Relaxed crystal structures

PtBi2 (Pa-3), relaxed in PBEsol:
{"group": "Pa-3", "cell": {"a": 6.721}, "sites": [["Pt", "4a", 0, 0, 0], ["Bi", "8c", 0.37, 0.37, 0.37]]}

AuPb2 (Pa-3), relaxed in r2SCAN:
{"group": "Pa-3", "cell": {"a": 6.981}, "sites": [["Au", "4a", 0, 0, 0], ["Pb", "8c", 0.3693, 0.3693, 0.3693]]}

Ba2Pt (Pa-3), relaxed in r2SCAN:
{"group": "Pa-3", "cell": {"a": 7.819}, "sites": [["Pt", "4a", 0, 0, 0], ["Ba", "8c", 0.3209, 0.3209, 0.3209]]}

Ba2Pd (Pa-3), relaxed in r2SCAN:
{"group": "Pa-3", "cell": {"a": 7.912}, "sites": [["Pd", "4a", 0, 0, 0], ["Ba", "8c", 0.323, 0.323, 0.323]]}

Ba2Ni (Pa-3), relaxed in r2SCAN:
{"group": "Pa-3", "cell": {"a": 7.727}, "sites": [["Ni", "4a", 0, 0, 0], ["Ba", "8c", 0.3245, 0.3245, 0.3245]]}

Ra2Pd (Pa-3), relaxed in r2SCAN:
{"group": "Pa-3", "cell": {"a": 8.152}, "sites": [["Pd", "4a", 0, 0, 0], ["Ra", "8c", 0.3324, 0.3324, 0.3324]]}

Sr2Pd (R-3m), relaxed in r2SCAN:
{"group": "R-3m", "cell": {"a": 4.423, "c": 20.87}, "sites": [["Pd", "3a", 0, 0, 0], ["Sr", "6c", 0, 0, 0.2547]]}

Sr2Pd (Pa-3), relaxed in r2SCAN:
{"group": "Pa-3", "cell": {"a": 7.557}, "sites": [["Pd", "4a", 0, 0, 0], ["Sr", "8c", 0.3341, 0.3341, 0.3341]]}
